Relaxed structures: R-3m KPrO2(10-14) on R-3c Al2O3(11-23)

3 cells of KPrO2(10-14) on 2 of Al2O3(11-23), with [12-3-1] along [3-2-1-1]; the film is strained by +1.3% and −2.5% in the plane and +0.7% along its normal. The learned potential PET-MAD placed the film on the substrate, for up to three pairs of terminations. DFT then relaxed up to 6 Å on each side of the interface, with the rest of the substrate held and the rest of the film rigid, and the same atoms of each slab alone.

The interface (64 Al, 21 K, 138 O and 21 Pr atoms), relaxed in r2SCAN+rVV10:
244
Lattice="-2.9097 7.9246 0 -10.229 0 0 0 0 48" pbc="T T F"
Al -5.813 0.337 7.217
Al -0.699 0.337 7.217
O -7.489 0.616 7.227
O -2.375 0.616 7.227
O -6.798 3.357 7.387
O -1.683 3.357 7.387
O -11.247 5.739 7.412
O -6.132 5.739 7.412
O -9.153 3.881 7.498
O -4.039 3.881 7.498
Al -7.748 4.957 7.571
Al -2.634 4.957 7.571
O -8.63 6.601 7.644
O -3.515 6.601 7.644
O -9.819 1.463 7.724
O -4.705 1.463 7.724
Al -8.183 2.3 7.712
Al -3.068 2.3 7.712
Al -10.634 4.222 8.402
Al -5.519 4.222 8.402
Al -10.568 6.993 8.425
Al -5.453 6.993 8.425
O -7.453 4.918 9.395
O -2.339 4.918 9.395
O -11.852 7.645 9.533
O -6.737 7.645 9.533
Al -9.975 1.388 9.585
Al -4.86 1.388 9.585
O -8.221 2.165 9.554
O -3.106 2.165 9.554
O -6.328 0.231 9.658
O -1.214 0.231 9.658
O -9.946 5.72 9.699
O -4.831 5.72 9.699
Al -8.204 6.515 9.778
Al -3.09 6.515 9.778
O -10.776 3.009 9.872
O -5.661 3.009 9.872
Al -7.439 3.528 10.54
Al -2.324 3.528 10.54
Al -7.76 0.737 10.769
Al -2.645 0.737 10.769
O -9.59 1.24 11.434
O -4.476 1.24 11.434
O -8.905 4.016 11.592
O -3.791 4.016 11.592
Al -10.02 5.634 11.592
Al -4.905 5.634 11.592
O -8.23 6.443 11.592
O -3.115 6.443 11.592
O -7.023 2.07 11.826
O -1.909 2.07 11.826
Al -10.348 2.879 11.825
Al -5.233 2.879 11.825
O -11.462 4.497 11.826
O -6.348 4.497 11.826
O -10.787 7.27 11.995
O -5.673 7.27 11.995
Al -12.577 7.768 12.633
Al -7.463 7.768 12.633
Al -7.79 5.013 12.865
Al -2.676 5.013 12.865
O -9.58 5.512 13.503
O -4.466 5.512 13.503
O -5.995 0.361 13.672
O -0.881 0.361 13.672
Al -7.11 1.978 13.673
Al -1.996 1.978 13.673
O -10.435 2.788 13.672
O -5.32 2.788 13.672
O -8.553 0.841 13.906
O -3.438 0.841 13.906
O -12.138 6.339 13.906
O -7.023 6.339 13.906
Al -10.348 7.148 13.906
Al -5.233 7.148 13.906
O -7.878 3.615 14.075
O -2.763 3.615 14.075
Al -9.668 4.113 14.713
Al -4.553 4.113 14.713
Al -9.995 1.358 14.946
Al -4.881 1.358 14.946
O -6.671 1.856 15.584
O -1.556 1.856 15.584
O -11.11 4.63 15.753
O -5.995 4.63 15.753
Al -12.225 6.247 15.754
Al -7.11 6.247 15.754
O -10.435 7.057 15.753
O -5.32 7.057 15.753
O -9.228 2.683 15.987
O -4.114 2.683 15.987
Al -7.438 3.492 15.986
Al -2.323 3.492 15.986
O -8.553 5.11 15.987
O -3.438 5.11 15.987
O -12.992 7.884 16.156
O -7.878 7.884 16.156
Al -6.758 0.457 16.794
Al -1.643 0.457 16.794
Al -9.995 5.627 17.026
Al -4.881 5.627 17.026
O -11.785 6.125 17.664
O -6.671 6.125 17.664
O -8.2 0.974 17.834
O -3.086 0.974 17.834
Al -9.315 2.592 17.834
Al -4.201 2.592 17.834
O -7.525 3.401 17.834
O -2.411 3.401 17.834
O -9.211 6.941 18.047
O -4.086 6.935 18.035
O -10.755 1.46 18.059
O -5.639 1.458 18.065
Al -12.535 7.78 18.073
Al -7.426 7.776 18.081
O -10.075 4.224 18.242
O -4.96 4.221 18.24
Al -11.873 4.719 18.879
Al -6.746 4.709 18.89
Al -7.08 1.987 19.133
Al -1.987 1.958 19.103
O -8.888 2.455 19.809
O -3.765 2.451 19.811
Al -4.143 6.809 19.836
O -8.199 5.254 19.942
Al -9.281 6.842 19.854
O -12.627 7.675 19.936
O -3.081 5.227 19.957
O -7.527 7.695 19.95
O -10.723 5.709 20.14
O -5.608 5.726 20.122
O -7.135 0.541 20.213
O -1.984 0.513 20.182
O -11.411 3.27 20.155
O -6.313 3.287 20.189
Al -9.642 4.088 20.16
Al -4.585 4.064 20.196
Al -9.056 1.129 21.134
Al -3.968 1.165 21.172
Al -12.101 6.287 21.197
Al -6.993 6.3 21.159
Al -1.707 0.455 21.92
O -8.86 6.799 21.912
O -3.699 6.779 21.916
Al -6.829 0.477 21.967
Al -1.259 3.168 21.991
O -9.811 4.019 22.073
O -4.701 4.062 22.059
O -10.483 1.508 22.22
O -5.386 1.505 22.214
O -2.631 2.013 22.222
O -6.215 7.539 22.195
O -11.341 7.557 22.189
O -7.793 2.024 22.28
Al -6.313 3.17 22.338
O -2.018 4.81 22.424
O -7.181 4.907 22.391
Al -3.681 5.238 22.8
Al -8.873 5.29 22.796
O -6.391 3.195 24.289
Pr -8.782 2.633 24.436
K -3.708 2.553 24.452
O -3.952 5.621 24.482
O -8.846 5.389 24.56
Pr -6.332 5.609 24.635
K -6.001 0.329 24.811
K -11.444 5.69 24.785
Pr -0.846 0.235 24.872
O -11.144 2.586 24.958
O -8.787 0.488 25.077
O -6.133 7.902 25.122
O -8.844 3.073 27.035
O -6.464 5.559 27.017
O -1.014 0.311 27.182
K -6.147 2.772 27.207
Pr -11.225 2.787 27.309
K -3.695 5.307 27.309
Pr -8.826 5.394 27.345
Pr -3.426 0.111 27.403
K -8.551 0.226 27.534
O -3.4 2.526 27.569
O -11.195 5.188 27.563
O -8.729 7.817 27.557
O -3.548 0.232 29.794
O -1.108 2.873 29.794
O -8.897 5.515 29.794
Pr -5.941 0.015 29.991
K -0.829 0.011 29.991
K -8.618 2.652 29.991
Pr -3.501 2.656 29.991
Pr -11.29 5.298 29.991
K -6.178 5.294 29.991
O -5.894 2.436 30.189
O -3.454 5.078 30.189
O -11.243 7.719 30.189
O -6.032 0.16 32.425
O -3.593 2.802 32.425
O -11.382 5.443 32.425
K -11.103 2.581 32.622
Pr -5.986 2.585 32.621
K -8.663 5.222 32.622
Pr -3.546 5.226 32.621
Pr -11.335 7.868 32.621
K -6.223 7.864 32.622
O -8.379 2.365 32.82
O -5.939 5.006 32.82
O -3.499 7.648 32.82
O -8.517 0.089 35.055
O -6.077 2.73 35.055
O -3.638 5.372 35.055
Pr -8.471 2.513 35.251
K -3.358 2.509 35.252
K -11.148 5.151 35.252
Pr -6.031 5.155 35.251
K -8.708 7.792 35.252
Pr -3.591 7.796 35.251
O -10.864 2.293 35.45
O -8.424 4.935 35.45
O -5.984 7.576 35.45
O -0.816 0.008 37.696
O -8.605 2.65 37.696
O -6.165 5.291 37.696
Pr -10.977 2.423 37.949
K -5.894 2.445 37.896
Pr -8.537 5.065 37.949
K -3.454 5.087 37.896
K -11.243 7.728 37.896
Pr -6.097 7.706 37.949
O -3.161 2.226 38.163
O -10.95 4.868 38.163
O -8.511 7.509 38.163
O -11.141 2.594 40.327
O -8.701 5.236 40.327
O -6.261 7.877 40.327
Pr -3.353 2.422 40.523
Pr -11.142 5.063 40.523
Pr -8.702 7.705 40.523
O -5.655 2.119 40.587
O -3.216 4.76 40.587
O -11.005 7.402 40.587
K -8.376 2.372 40.706
K -5.936 5.014 40.706
K -3.496 7.655 40.706

The strained slab of R-3m KPrO2(10-14) alone (21 K, 42 O and 21 Pr atoms), relaxed in r2SCAN+rVV10:
84
Lattice="-2.9097 7.9246 0 -10.229 0 0 0 0 30.24" pbc="T T F"
K -6.115 0.223 7.096
K -3.675 2.865 7.096
K -11.464 5.506 7.096
O -8.837 0.482 7.208
O -6.397 3.124 7.208
O -3.958 5.765 7.208
Pr -0.923 0.181 7.334
Pr -8.712 2.823 7.334
Pr -6.272 5.464 7.334
O -3.361 0.006 7.452
O -11.15 2.647 7.452
O -8.71 5.289 7.452
O -1.087 0.352 9.634
O -8.877 2.994 9.634
O -6.437 5.635 9.634
Pr -3.513 0.169 9.828
Pr -1.074 2.811 9.828
Pr -8.863 5.452 9.828
K -8.587 0.132 9.879
K -6.148 2.773 9.879
K -3.708 5.415 9.879
O -3.439 2.568 10.055
O -11.229 5.21 10.055
O -8.789 7.851 10.055
O -3.597 0.27 12.292
O -1.157 2.912 12.292
O -8.947 5.553 12.292
K -0.878 0.049 12.489
Pr -5.99 0.053 12.488
K -8.668 2.69 12.489
Pr -3.551 2.695 12.488
Pr -11.34 5.336 12.488
K -6.228 5.332 12.489
O -5.944 2.475 12.687
O -3.504 5.116 12.687
O -11.293 7.758 12.687
O -6.082 0.199 14.923
O -3.642 2.84 14.923
O -11.431 5.482 14.923
K -11.152 2.619 15.12
Pr -6.035 2.623 15.119
K -8.713 5.26 15.12
Pr -3.596 5.265 15.119
Pr -11.385 7.906 15.119
K -6.273 7.902 15.12
O -8.428 2.403 15.317
O -5.989 5.045 15.317
O -3.549 7.686 15.317
O -8.567 0.127 17.553
O -6.127 2.768 17.553
O -3.687 5.41 17.553
K -3.408 2.547 17.75
Pr -8.52 2.551 17.749
K -11.197 5.189 17.75
Pr -6.08 5.193 17.749
K -8.758 7.83 17.75
Pr -3.641 7.835 17.749
O -10.913 2.332 17.948
O -8.473 4.973 17.948
O -6.034 7.615 17.948
O -0.865 0.047 20.194
O -8.655 2.688 20.194
O -6.215 5.33 20.194
Pr -11.027 2.462 20.447
K -5.943 2.483 20.394
Pr -8.587 5.103 20.447
K -3.504 5.125 20.394
Pr -6.147 7.745 20.447
K -11.293 7.766 20.394
O -3.211 2.265 20.661
O -11 4.906 20.661
O -8.56 7.548 20.661
O -11.19 2.632 22.825
O -8.75 5.274 22.825
O -6.311 7.915 22.825
Pr -3.402 2.46 23.02
Pr -11.191 5.102 23.02
Pr -8.752 7.743 23.02
O -5.705 2.157 23.085
O -3.265 4.798 23.085
O -11.054 7.44 23.085
K -8.425 2.41 23.204
K -5.986 5.052 23.204
K -3.546 7.693 23.204
